Relaxed surfaces of SbHg2Ag2Zr15 (R-3c)

Miller indices refer to the conventional cell with roughly a = 7.8 Å, c = 48.1 Å. A slab's termination, or an adsorbate's site, needn't be the most stable one. Unless it was free, the lattice is the bulk crystal's, which may come from another functional.

A (0001) slab (4 Ag, 4 Hg, 2 Sb and 30 Zr atoms), relaxed in r2SCAN+rVV10 with the first 16 atoms held:
40
Lattice="7.8463 0 0 -3.9231 6.7951 0 0 0 30.2263" pbc="T T F"
Hg 0 0 12.314
Zr 4.899 0.575 13.108
Zr 1.971 2.265 13.108
Zr 4.899 3.956 13.108
Hg 0 4.53 13.903
Zr 1.967 0.02 14.714
Zr 6.846 1.693 14.714
Zr 2.957 5.082 14.714
Ag 3.923 2.265 15.513
Zr 0.995 2.844 16.318
Zr -1.958 4.511 16.318
Zr 0.963 6.235 16.318
Sb 0 0 17.114
Zr 2.96 0.56 17.911
Zr 5.881 2.284 17.911
Zr 2.928 3.951 17.911
Ag 0 0 7.779
Zr 3.167 0.579 8.366
Zr 5.761 2.453 8.366
Zr 2.841 3.763 8.366
Sb 0 4.53 9.104
Zr 5.847 0.038 9.915
Zr 1.033 1.712 9.915
Zr 4.89 5.044 9.915
Ag 3.923 2.265 10.742
Zr -0.996 2.837 11.468
Zr 1.964 4.514 11.468
Zr -0.969 6.239 11.468
Ag 0 4.53 18.709
Zr 0.99 1.732 19.537
Zr -2.918 5.072 19.537
Zr 1.928 6.786 19.537
Hg 3.923 2.265 20.265
Zr -0.969 2.866 21.148
Zr 1.925 4.523 21.148
Zr -0.956 6.201 21.148
Hg 0 0 21.892
Zr 5.049 0.812 22.611
Zr 2.101 2.017 22.611
Zr 4.619 3.967 22.611

A (0001) slab (4 Ag, 4 Hg, 2 Sb and 30 Zr atoms), relaxed in r2SCAN+rVV10 with the first 16 atoms held:
40
Lattice="7.8463 0 0 -3.9231 6.7951 0 0 0 30.22" pbc="T T F"
Zr 0.976 2.84 12.303
Zr -1.952 4.53 12.303
Zr 0.976 6.221 12.303
Hg 0 0 13.097
Zr 2.957 0.552 13.909
Zr 5.89 2.285 13.909
Zr 2.923 3.958 13.909
Ag 0 4.53 14.707
Zr 0.963 1.705 15.513
Zr -2.928 5.109 15.513
Zr 1.965 6.776 15.513
Sb 3.923 2.265 16.309
Zr -0.963 2.825 17.106
Zr 1.958 4.549 17.106
Zr -0.995 6.216 17.106
Ag 0 0 17.911
Zr -0.706 2.875 7.638
Zr 1.786 4.746 7.638
Zr -1.081 5.969 7.638
Sb 0 0 8.276
Zr 4.886 0.564 9.082
Zr 1.968 2.282 9.082
Zr 4.915 3.95 9.082
Ag 0 4.53 9.984
Zr -0.955 1.71 10.659
Zr 2.919 5.113 10.659
Zr -1.965 6.767 10.659
Hg 3.923 2.265 11.506
Zr 4.943 0.532 18.729
Zr 1.912 2.248 18.729
Zr 4.914 4.015 18.729
Hg 0 4.53 19.502
Zr -0.97 1.719 20.313
Zr 2.919 5.095 20.313
Zr -1.949 6.776 20.313
Hg 3.923 2.265 21.061
Zr 1.124 3.004 21.856
Zr -1.884 4.32 21.856
Zr 0.76 6.266 21.856
Ag 0 0 22.466

A (10-11) slab (8 Ag, 8 Hg, 4 Sb and 60 Zr atoms), relaxed in r2SCAN+rVV10 with the first 29 atoms held:
80
Lattice="7.8463 0 0 -3.9231 16.1843 0 0 0 28.4474" pbc="T T F"
Zr 1.956 1.429 11.879
Zr 6.87 3.096 12.204
Zr 4.899 11.186 12.188
Sb 0 15.233 12.196
Zr 1.967 12.854 12.512
Zr 2.928 6.43 12.856
Hg 0 10.48 12.868
Zr -2.96 14.523 12.862
Zr -1.958 8.086 13.187
Zr 4.924 1.663 13.537
Ag 0 5.714 13.542
Zr 2.957 9.754 13.528
Zr 1.952 3.333 13.878
Ag 0 0.952 14.215
Zr 4.924 5.003 14.219
Zr -0.966 13.096 14.228
Zr 1.965 14.764 14.569
Zr 2.928 0.236 14.9
Zr 0.963 8.327 14.894
Hg 3.923 12.37 14.888
Zr -1.956 9.996 15.244
Zr 6.87 3.569 15.552
Sb 3.923 7.617 15.56
Zr 0.976 11.664 15.568
Zr 1.956 5.237 15.877
Hg 3.923 2.863 16.232
Zr -0.963 6.906 16.226
Zr -2.928 14.997 16.22
Zr 5.881 0.469 16.551
Zr 2.794 12.324 7.741
Zr -2.111 13.513 7.907
Hg 0.002 11.378 8.263
Zr 3.249 15.425 8.31
Zr 5.034 7.558 8.399
Zr 2.033 8.937 8.505
Sb 0.02 6.593 8.815
Zr 4.826 10.685 8.841
Zr 2.771 2.756 8.986
Zr 5.788 4.128 9.16
Hg -0.032 1.901 9.53
Zr 3.006 5.956 9.472
Zr 0.957 14.113 9.457
Zr -1.923 15.699 9.798
Zr 4.851 1.172 10.102
Zr -0.96 9.261 10.173
Ag 3.909 13.315 10.25
Zr 2.006 10.933 10.54
Zr 0.976 4.55 10.845
Zr -1.056 12.649 10.841
Ag 3.914 8.558 10.892
Zr 5.918 6.182 11.168
Hg 3.935 3.803 11.538
Zr 1.034 7.844 11.472
Zr 2.932 15.912 11.503
Zr 0.972 2.131 16.933
Zr 2.87 10.217 16.934
Ag -0.005 14.283 16.901
Zr -1.926 11.922 17.23
Zr 4.936 5.469 17.619
Ag -0.004 9.525 17.559
Zr 2.912 13.578 17.578
Zr 1.914 7.179 17.938
Zr 2.961 0.672 18.239
Hg 0 4.764 18.187
Zr 4.897 8.773 18.26
Zr 5.933 2.416 18.59
Zr 2.929 4.043 18.902
Sb -3.91 16.168 18.897
Zr 0.911 12.176 18.965
Zr -1.857 13.94 19.262
Hg 3.911 11.482 19.494
Zr 1.105 15.402 19.516
Zr -0.897 7.388 19.65
Zr 1.894 9.196 19.91
Zr -1.126 10.595 20.031
Ag 3.918 6.692 20.116
Zr 0.755 2.599 20.208
Zr 5.983 4.485 20.567
Ag 3.896 1.972 20.682
Zr 1.117 5.688 20.718

A (10-14) slab (8 Ag, 8 Hg, 4 Sb and 60 Zr atoms), relaxed in r2SCAN+rVV10 with the first 32 atoms held:
80
Lattice="7.8463 0 0 0 18.4089 0 0 0 26.2432" pbc="T T F"
Zr 2.957 0.418 11.035
Zr 4.89 9.623 11.035
Hg 3.923 3.351 11.345
Zr 1.958 7.946 11.328
Hg 3.923 12.555 11.345
Zr 5.889 17.15 11.328
Zr 4.918 6.283 11.624
Zr 2.928 15.487 11.624
Zr 0.976 2.942 12.236
Zr 6.87 12.146 12.236
Zr 5.89 1.271 12.544
Ag 0 5.867 12.525
Zr 1.956 10.475 12.544
Ag 0 15.071 12.525
Zr 6.884 8.794 12.828
Zr 0.963 17.998 12.828
Zr 2.923 5.453 13.415
Zr 4.924 14.658 13.415
Zr 5.894 3.774 13.708
Sb 3.923 8.376 13.708
Zr 1.952 12.978 13.708
Sb 3.923 17.581 13.708
Zr 2.923 2.095 14.001
Zr 4.924 11.299 14.001
Zr 0.963 7.958 14.588
Zr 6.884 17.163 14.588
Ag 0 1.681 14.891
Zr 5.89 6.277 14.872
Ag 0 10.885 14.891
Zr 1.956 15.481 14.872
Zr 0.976 4.606 15.179
Zr 6.87 13.81 15.179
Zr 7.177 2.061 7.67
Zr 0.669 11.266 7.67
Sb 7.782 5.077 7.817
Sb 0.064 14.282 7.817
Zr 1.813 0.132 8.002
Zr 6.033 9.337 8.002
Zr 1.168 8.018 8.109
Zr 6.678 17.223 8.109
Zr 4.804 4.74 8.703
Zr 3.042 13.944 8.703
Zr 1.935 2.897 8.899
Zr 5.911 12.101 8.899
Ag 3.921 7.558 9.087
Ag 3.925 16.763 9.087
Zr 4.882 1.336 9.225
Zr 2.964 10.54 9.225
Zr 6.931 7.098 9.915
Zr 0.916 16.302 9.915
Zr 1.942 5.433 10.126
Zr 5.904 14.637 10.126
Hg 7.811 0.836 10.232
Hg 0.036 10.041 10.232
Zr 6.865 3.772 10.423
Zr 0.981 12.976 10.423
Zr 4.95 1.289 15.794
Zr 2.896 10.493 15.794
Hg 3.949 4.206 15.992
Hg 3.897 13.41 15.992
Zr 5.907 8.821 16.088
Zr 1.939 18.025 16.088
Zr 2.995 7.123 16.366
Zr 4.851 16.327 16.366
Zr 6.886 3.686 17.01
Zr 0.96 12.89 17.01
Hg 0.022 6.684 17.229
Hg 7.824 15.888 17.229
Zr 1.936 2.161 17.306
Zr 5.91 11.365 17.306
Zr 7 0.371 17.508
Zr 0.846 9.576 17.508
Zr 5.09 6.161 18.079
Zr 2.757 15.365 18.079
Ag 3.93 9.161 18.247
Ag 3.916 18.365 18.247
Zr 2.154 4.888 18.268
Zr 5.692 14.092 18.268
Zr 4.623 2.96 18.553
Zr 3.223 12.164 18.553

A (01-12) slab (8 Ag, 8 Hg, 4 Sb and 60 Zr atoms), relaxed in r2SCAN+rVV10:
80
Lattice="7.8463 0 0 0 16.653 0 0 0 28.7223" pbc="T T F"
Zr 2.838 1.068 7.865
Sb 7.753 16.596 7.864
Zr 4.844 15.75 8.283
Zr 5.789 2.199 8.449
Zr 5.906 10.513 8.664
Zr 6.828 13.879 8.939
Zr 5.064 5.661 9.08
Hg 0.013 4.524 9.189
Hg 3.941 12.89 9.168
Zr 3.021 3.727 9.396
Zr 0.961 12.065 9.513
Zr 1.949 15.241 9.619
Zr 2.03 6.819 9.688
Zr 0.991 1.822 10.112
Zr 2.895 10.189 10.169
Ag 0.02 9.272 10.43
Ag 3.94 0.922 10.513
Zr 6.835 0.004 10.77
Zr 4.852 8.338 10.804
Zr 5.852 3.217 11.099
Zr 5.883 11.553 11.113
Zr 6.953 6.538 11.38
Zr 4.853 14.849 11.432
Ag 7.823 13.895 11.738
Ag 3.96 5.543 11.753
Zr 1.108 4.651 12.039
Zr 2.837 12.982 12.095
Zr 1.999 7.834 12.346
Zr 1.952 16.179 12.368
Zr 2.984 2.763 12.73
Zr 0.971 11.095 12.736
Hg 0.021 1.857 13.045
Hg 3.903 10.201 13.07
Zr 6.883 9.23 13.347
Zr 4.906 0.934 13.426
Zr 5.895 4.185 13.671
Zr 5.888 12.513 13.673
Zr 4.892 7.389 14.021
Zr 6.886 15.717 14.025
Sb 0.006 6.47 14.338
Sb 3.929 14.813 14.385
Zr 2.963 5.565 14.698
Zr 0.969 13.894 14.702
Zr 1.965 8.77 15.049
Zr 1.971 0.445 15.052
Zr 0.983 3.696 15.297
Zr 2.96 12.053 15.375
Hg 3.944 2.772 15.677
Hg 7.826 11.082 15.653
Zr 6.907 1.867 15.993
Zr 4.894 10.187 15.986
Zr 5.875 5.103 16.354
Zr 5.922 13.448 16.376
Zr 6.76 8.301 16.628
Zr 5.031 16.631 16.683
Ag 3.9 7.388 16.984
Ag 0.037 15.739 16.969
Zr 0.93 6.433 17.29
Zr 3.03 14.744 17.343
Zr 1.929 1.413 17.623
Zr 1.96 9.73 17.609
Zr 0.929 12.945 17.919
Zr 2.911 4.625 17.952
Ag 0.017 3.708 18.21
Ag 3.943 12.011 18.293
Zr 4.914 2.808 18.61
Zr 6.818 11.093 18.553
Zr 5.953 14.464 19.035
Zr 5.872 6.042 19.103
Zr 4.885 9.217 19.21
Zr 6.944 0.903 19.326
Hg 3.936 0.106 19.533
Hg 0.018 8.393 19.555
Zr 1.14 15.622 19.642
Zr 2.905 7.404 19.783
Zr 1.983 10.769 20.058
Zr 1.866 2.43 20.273
Zr 0.921 5.533 20.44
Zr 6.761 3.561 20.858
Sb 3.83 4.687 20.858

A (01-15) slab (8 Ag, 8 Hg, 4 Sb and 60 Zr atoms), relaxed in r2SCAN+rVV10 with the first 35 atoms held:
80
Lattice="7.8463 0 0 3.9231 19.6229 0 0 0 26.0842" pbc="T T F"
Zr 6.88 14.736 11.648
Ag 3.923 0.014 11.662
Zr 0.995 1.005 11.654
Zr 2.928 2.946 11.67
Ag 7.846 3.937 11.661
Zr 4.924 4.919 11.656
Zr 6.87 6.876 11.669
Hg 3.923 7.857 11.658
Zr 8.813 8.838 11.675
Zr 2.96 10.813 11.66
Sb 7.846 11.787 11.662
Zr 4.886 12.761 11.664
Hg 3.923 15.717 11.666
Zr 8.822 16.697 11.655
Zr 10.769 18.655 11.668
Zr 5.881 1.983 13.031
Zr 1.952 5.901 13.049
Zr 5.89 17.689 13.035
Zr 5.881 9.818 13.067
Zr 9.813 13.736 13.063
Sb 7.846 0.015 14.436
Zr 2.96 0.989 14.439
Zr 0.966 2.964 14.423
Hg 3.923 3.945 14.44
Zr 6.87 4.925 14.43
Zr 4.924 6.882 14.443
Ag 7.846 7.864 14.437
Zr 2.928 8.856 14.429
Zr 8.841 10.796 14.444
Ag 3.923 11.788 14.436
Zr 6.846 12.77 14.43
Zr 4.899 14.727 14.443
Hg 7.846 15.707 14.433
Zr 8.809 18.664 14.434
Zr 10.803 16.688 14.45
Zr 9.809 13.754 7.604
Zr 5.978 17.56 7.621
Zr 5.853 9.931 7.655
Sb 3.927 3.933 8.889
Hg 7.803 7.926 8.884
Ag 3.917 11.806 8.859
Zr 4.851 14.74 8.944
Ag 7.869 15.698 8.859
Zr 10.801 16.652 8.946
Hg 3.983 19.563 8.877
Zr 2.973 0.947 8.998
Zr 0.98 2.929 9.034
Zr 6.876 4.938 9.041
Zr 4.891 6.918 8.965
Zr 2.962 8.838 8.958
Zr 8.839 10.84 8.981
Zr 6.896 12.79 8.971
Zr 8.833 18.654 8.963
Zr 5.904 1.962 10.107
Zr 1.947 5.908 10.109
Zr 5.873 9.863 10.294
Zr 9.8 13.733 10.262
Zr 5.917 17.649 10.287
Zr 9.835 13.752 15.814
Zr 5.842 17.666 15.826
Zr 5.875 1.955 15.97
Zr 1.977 5.902 15.971
Zr 5.916 9.839 15.992
Zr 0.985 1.009 17.107
Zr 2.993 2.875 17.1
Zr 4.932 4.931 17.102
Zr 6.878 6.88 17.063
Zr 8.837 8.877 17.074
Zr 2.98 10.844 17.107
Zr 4.914 12.775 17.131
Zr 8.807 16.643 17.133
Zr 10.755 18.631 17.145
Ag 7.779 19.53 17.135
Hg 7.884 3.948 17.192
Sb 3.931 7.875 17.21
Hg 7.9 11.846 17.228
Zr 6.882 14.749 17.158
Ag 3.935 15.708 17.236
Zr 9.894 13.812 18.488
Zr 5.882 17.653 18.457

A (11-26) slab (12 Ag, 12 Hg, 6 Sb and 90 Zr atoms), relaxed in r2SCAN+rVV10 with the first 48 atoms held:
120
Lattice="13.5901 0 0 4.53 17.8428 0 0 0 25.7189" pbc="T T F"
Zr 7.347 1.165 10.993
Zr 10.754 1.15 11.023
Sb 9.06 3.746 11.181
Zr 13.59 8.202 11.189
Sb 11.325 12.667 11.181
Zr 9.06 17.132 11.172
Zr 7.367 6.342 11.338
Zr 10.773 6.327 11.368
Zr 3.97 11.528 11.695
Zr 14.169 11.514 11.724
Zr 2.285 0.73 11.882
Ag 13.59 5.184 11.885
Zr 11.345 9.646 11.891
Ag 15.855 14.106 11.885
Zr 14.165 16.695 12.066
Zr 17.546 16.695 12.066
Zr 2.825 4.038 12.395
Zr 6.216 4.024 12.425
Zr 13.571 2.169 12.588
Hg 4.53 6.63 12.593
Zr 9.041 11.087 12.595
Hg 6.795 15.552 12.593
Zr 6.223 9.226 12.75
Zr 2.817 9.211 12.78
Zr 9.632 14.383 13.135
Zr 13.038 14.398 13.104
Zr 11.344 3.597 13.296
Hg 9.06 8.058 13.292
Zr 6.814 12.522 13.289
Hg 11.325 16.979 13.292
Zr 5.109 1.743 13.46
Zr 8.5 1.728 13.489
Zr 11.9 6.915 13.819
Zr 15.281 6.915 13.819
Ag 11.325 0.582 14
Zr 9.04 5.037 14.003
Ag 13.59 9.504 14
Zr 4.51 13.963 13.993
Zr 11.885 12.081 14.19
Zr 15.276 12.095 14.161
Zr 5.082 17.283 14.516
Zr 8.489 17.268 14.547
Sb 2.265 2.021 14.704
Zr 6.795 6.477 14.713
Sb 4.53 10.942 14.704
Zr 15.855 15.407 14.695
Zr 3.978 4.602 14.892
Zr 14.162 4.617 14.861
Sb 2.175 5.454 7.677
Zr 4.13 3.03 7.841
Sb 4.511 14.305 7.768
Zr 3.905 7.896 7.913
Zr 6.859 9.765 7.917
Zr 14.223 8.065 8.042
Zr 7.235 13.076 8.211
Zr 10.771 13.463 8.349
Zr 2.86 0.583 8.545
Ag 6.702 6.852 8.525
Zr 4.638 11.303 8.461
Ag 8.946 15.832 8.52
Zr 6.103 0.579 8.557
Zr 9.233 2.286 8.573
Zr 9.53 5.632 8.865
Zr 13.077 5.711 8.973
Hg 11.359 8.276 9.036
Zr 6.854 3.862 9.111
Hg 13.52 17.178 9.136
Zr 9.692 10.946 9.244
Zr 12.875 11.032 9.196
Zr 15.892 12.81 9.179
Zr 16.351 16.074 9.472
Zr 6.201 16.146 9.588
Hg 15.851 9.828 9.701
Hg 13.558 0.818 9.772
Zr 1.679 3.364 9.778
Zr 4.487 5.268 9.802
Zr 13.596 14.186 9.819
Zr 11.886 3.505 10.011
Zr 5.104 8.645 10.312
Zr 8.547 8.628 10.291
Ag 4.525 2.262 10.548
Zr 2.247 6.758 10.454
Ag 6.812 11.228 10.519
Zr 11.287 15.669 10.496
Zr 8.511 13.756 10.618
Zr 5.103 13.824 10.672
Zr 4.546 7.965 15.35
Zr 10.761 9.78 15.295
Zr 7.362 9.867 15.257
Ag 6.772 3.451 15.433
Ag 9.051 12.405 15.353
Zr 13.574 16.876 15.403
Zr 10.773 14.979 15.54
Zr 7.341 14.976 15.551
Zr 6.816 0.523 16.012
Zr 9.818 2.242 15.962
Zr 13.047 2.24 15.964
Hg 11.333 4.929 16.132
Zr 15.818 9.444 16.063
Hg 13.621 13.843 16.195
Zr 9.626 7.455 16.257
Zr 13.14 7.504 16.331
Zr 6.187 12.64 16.632
Hg 2.329 6.447 16.735
Zr 13.555 10.824 16.669
Zr 16.574 12.641 16.687
Zr 4.483 1.963 16.776
Hg 4.609 15.275 16.762
Zr 16.391 17.639 16.809
Zr 1.811 0.13 17.011
Zr 8.402 5.025 17.06
Zr 2.13 3.477 17.278
Zr 5.116 5.409 17.258
Ag 6.947 7.779 17.361
Zr 11.199 12.347 17.447
Ag 9.192 16.806 17.356
Zr 5.063 10.124 17.526
Zr 8.519 10.629 17.64
Zr 8.993 13.921 17.945
Zr 11.864 15.572 17.931

A (01-18) slab (12 Ag, 12 Hg, 6 Sb and 90 Zr atoms), relaxed in r2SCAN+rVV10:
120
Lattice="7.8463 0 0 0 24.1897 0 0 0 28.0444" pbc="T T F"
Zr 5.709 10.468 7.786
Zr 2.138 22.563 7.786
Zr 2.761 3.341 7.86
Ag 7.7 4.548 7.888
Zr 5.085 15.435 7.86
Ag 0.147 16.643 7.888
Zr 4.761 5.399 8.021
Zr 3.085 17.494 8.021
Zr 5.654 2.39 8.499
Zr 2.192 14.485 8.499
Zr 6.741 7.409 8.601
Hg 3.87 8.309 8.645
Zr 1.105 19.504 8.601
Hg 3.977 20.404 8.645
Zr 0.909 9.201 8.86
Zr 6.937 21.296 8.86
Sb 7.837 0.004 9.411
Zr 1.929 6.027 9.363
Zr 2.924 11.128 9.419
Sb 0.009 12.099 9.411
Zr 5.918 18.122 9.363
Zr 4.922 23.223 9.419
Zr 2.967 0.923 9.755
Zr 4.88 13.018 9.755
Zr 0.9 2.853 10.187
Zr 6.946 14.948 10.187
Zr 5.89 9.917 10.448
Zr 1.956 22.012 10.448
Hg 3.881 3.831 10.503
Hg 3.965 15.926 10.503
Zr 6.795 4.787 10.634
Zr 1.052 16.882 10.634
Zr 4.845 6.654 11.128
Zr 3.001 18.749 11.128
Zr 5.876 1.585 11.262
Ag 7.811 7.646 11.325
Zr 1.971 13.68 11.262
Ag 0.035 19.741 11.325
Zr 2.838 8.571 11.54
Zr 5.008 20.666 11.54
Zr 0.967 10.512 11.987
Zr 6.88 22.607 11.987
Zr 1.914 5.44 12.173
Ag 3.915 11.462 12.229
Zr 5.932 17.535 12.173
Ag 3.931 23.557 12.229
Zr 0.997 0.341 12.416
Zr 6.849 12.436 12.416
Zr 2.941 2.215 12.912
Zr 4.905 14.31 12.912
Hg 7.838 3.192 13.121
Zr 5.885 9.22 13.108
Hg 0.009 15.286 13.121
Zr 1.962 21.315 13.108
Zr 4.881 4.122 13.39
Zr 2.966 16.217 13.39
Zr 6.874 6.067 13.787
Zr 0.973 18.162 13.787
Zr 5.879 0.957 14.022
Sb 3.923 7.005 14.022
Zr 1.967 13.052 14.022
Sb 3.923 19.1 14.022
Zr 0.973 7.942 14.257
Zr 6.874 20.037 14.257
Zr 2.966 9.888 14.655
Zr 4.881 21.983 14.655
Zr 1.962 4.79 14.937
Hg 0.009 10.818 14.923
Zr 5.885 16.885 14.937
Hg 7.838 22.913 14.923
Zr 4.905 11.795 15.133
Zr 2.941 23.89 15.133
Zr 0.997 1.573 15.628
Zr 6.849 13.668 15.628
Ag 3.931 2.547 15.815
Ag 3.915 14.642 15.815
Zr 5.932 8.57 15.871
Zr 1.914 20.665 15.871
Zr 6.88 3.498 16.058
Zr 0.967 15.592 16.058
Zr 5.008 5.438 16.505
Zr 2.838 17.533 16.505
Ag 0.035 6.363 16.719
Ag 7.811 18.458 16.719
Zr 5.876 0.33 16.782
Zr 1.971 12.425 16.782
Zr 3.001 7.355 16.917
Zr 4.845 19.45 16.917
Zr 1.052 9.222 17.411
Zr 6.795 21.317 17.411
Hg 3.965 10.178 17.542
Hg 3.881 22.273 17.542
Zr 1.956 4.093 17.596
Zr 5.89 16.188 17.596
Zr 6.946 11.157 17.858
Zr 0.9 23.252 17.858
Zr 2.967 0.991 18.289
Zr 4.88 13.086 18.289
Sb 7.837 1.91 18.634
Zr 4.922 2.882 18.625
Sb 0.009 14.005 18.634
Zr 2.924 14.977 18.625
Zr 5.918 7.983 18.682
Zr 1.929 20.078 18.682
Zr 6.937 4.808 19.185
Zr 0.909 16.903 19.185
Hg 3.977 5.7 19.399
Zr 1.105 6.6 19.443
Hg 3.87 17.795 19.399
Zr 6.741 18.695 19.443
Zr 2.192 11.619 19.545
Zr 5.654 23.714 19.545
Zr 3.085 8.61 20.023
Zr 4.761 20.705 20.023
Ag 0.147 9.461 20.156
Zr 5.085 10.669 20.185
Ag 7.7 21.556 20.156
Zr 2.761 22.764 20.185
Zr 2.138 3.541 20.259
Zr 5.709 15.636 20.259

A (1 0 -1 10) slab (12 Ag, 12 Hg, 6 Sb and 90 Zr atoms), relaxed in r2SCAN+rVV10 with the first 40 atoms held:
120
Lattice="7.8463 0 0 0 27.7459 0 0 0 25.8053" pbc="T T F"
Zr 4.886 0.018 11.425
Zr 6.851 2.802 11.443
Zr 4.89 5.556 11.426
Zr 6.87 8.351 11.437
Zr 4.924 11.125 11.432
Zr 6.884 13.891 11.425
Zr 4.918 16.675 11.443
Zr 6.88 19.429 11.426
Zr 4.899 22.224 11.437
Zr 6.846 24.998 11.432
Zr 1.965 1.425 12.42
Zr 1.958 4.164 12.406
Zr 1.956 6.97 12.427
Zr 1.952 9.731 12.413
Zr 1.956 12.491 12.399
Zr 1.958 15.298 12.42
Zr 1.965 18.037 12.406
Zr 1.967 20.843 12.427
Zr 1.971 23.604 12.413
Zr 1.967 26.364 12.399
Zr 6.88 0.033 13.4
Zr 4.918 2.786 13.383
Zr 6.884 5.571 13.401
Zr 4.924 8.337 13.394
Zr 6.87 11.111 13.389
Zr 4.89 13.906 13.4
Zr 6.851 16.659 13.383
Zr 4.886 19.444 13.401
Zr 6.846 22.21 13.394
Zr 4.899 24.984 13.389
Hg 3.923 0.015 14.381
Ag 0 2.794 14.375
Sb 3.923 5.568 14.375
Ag 0 8.342 14.376
Hg 3.923 11.121 14.37
Hg 0 13.888 14.381
Ag 3.923 16.666 14.375
Sb 0 19.441 14.375
Ag 3.923 22.215 14.376
Hg 0 24.994 14.37
Zr 0.737 0.022 7.593
Zr 0.76 5.564 7.623
Zr 3.139 8.355 7.633
Zr 3.187 13.895 7.593
Zr 3.163 19.437 7.623
Zr 0.785 22.228 7.633
Zr 3.186 2.794 7.723
Zr 0.73 11.126 7.718
Zr 0.737 16.667 7.723
Zr 3.193 24.999 7.718
Zr 5.923 1.419 8.51
Zr 5.909 4.191 8.517
Zr 5.875 6.955 8.466
Zr 5.861 9.728 8.493
Zr 5.844 12.492 8.522
Zr 5.846 15.292 8.51
Zr 5.861 18.064 8.517
Zr 5.895 20.828 8.466
Zr 5.909 23.601 8.493
Zr 5.925 26.365 8.522
Zr 2.916 0.019 9.418
Zr 0.962 2.775 9.358
Zr 2.944 5.58 9.383
Zr 0.966 8.34 9.38
Zr 2.956 11.146 9.367
Zr 1.007 13.892 9.418
Zr 2.961 16.648 9.358
Zr 0.979 19.453 9.383
Zr 2.957 22.212 9.38
Zr 0.967 25.019 9.367
Sb 7.838 0.026 10.47
Ag 3.91 2.793 10.487
Hg 0.008 5.577 10.481
Hg 3.913 8.349 10.482
Ag 0.008 11.109 10.489
Sb 3.932 13.899 10.47
Ag 0.013 16.666 10.487
Hg 3.915 19.45 10.481
Hg 0.01 22.222 10.482
Ag 3.915 24.982 10.489
Zr 1.017 5.563 15.324
Zr 1.005 11.106 15.349
Zr 2.906 19.436 15.324
Zr 2.918 24.979 15.349
Zr 1.017 0.041 15.39
Zr 2.906 2.816 15.372
Zr 2.912 8.321 15.418
Zr 2.906 13.914 15.39
Zr 1.017 16.689 15.372
Zr 1.011 22.194 15.418
Zr 5.908 1.38 16.253
Zr 5.882 4.165 16.285
Zr 5.867 6.987 16.273
Zr 5.923 9.77 16.334
Zr 5.862 15.253 16.253
Zr 5.887 18.038 16.285
Zr 5.902 20.86 16.273
Zr 5.846 23.643 16.334
Zr 5.91 12.487 16.367
Zr 5.86 26.36 16.367
Zr 0.856 2.79 17.311
Zr 3.11 5.58 17.314
Zr 0.768 8.388 17.304
Zr 2.977 11.133 17.312
Zr 3.067 16.663 17.311
Zr 0.813 19.453 17.314
Zr 3.155 22.26 17.304
Zr 0.946 25.005 17.312
Zr 0.778 13.866 17.364
Zr 3.145 27.739 17.364
Ag 0.053 0.003 18.097
Hg 3.916 2.752 18.142
Hg 0.029 5.596 18.119
Ag 3.902 8.404 18.104
Ag 3.87 13.876 18.097
Hg 0.007 16.625 18.142
Hg 3.894 19.469 18.119
Ag 0.021 22.277 18.104
Sb 0.069 11.117 18.226
Sb 3.854 24.99 18.226
